Relaxed crystal structures

Cs3Au3SbP (R3m), relaxed in r2SCAN:
{"group": "R3m", "cell": {"a": 6.813, "c": 21.22}, "sites": [["Cs", "3a", 0, 0, 0.5], ["Cs", "3a", 0, 0, 0.0872], ["Cs", "3a", 0, 0, 0.9141], ["Au", "9b", 0.5114, 0.4886, 0.0085], ["Sb", "3a", 0, 0, 0.2654], ["P", "3a", 0, 0, 0.7471]]}

Cs4Au2SbP (Amm2), relaxed in r2SCAN:
{"group": "Amm2", "cell": {"a": 7.038, "b": 11.376, "c": 7.782}, "sites": [["Cs", "4d", 0, 0.1641, 0.69], ["Cs", "4e", 0.5, 0.1717, 0.3611], ["Au", "4c", 0.2748, 0, 0.0004], ["Sb", "2a", 0, 0, 0.2389], ["P", "2b", 0.5, 0, 0.7726]]}

Cs3Au3SbAs (R3m), relaxed in r2SCAN:
{"group": "R3m", "cell": {"a": 6.783, "c": 21.631}, "sites": [["Cs", "3a", 0, 0, 0.495], ["Cs", "3a", 0, 0, 0.0838], ["Cs", "3a", 0, 0, 0.9135], ["Au", "9b", 0.5102, 0.4898, 0.0026], ["Sb", "3a", 0, 0, 0.26], ["As", "3a", 0, 0, 0.7478]]}
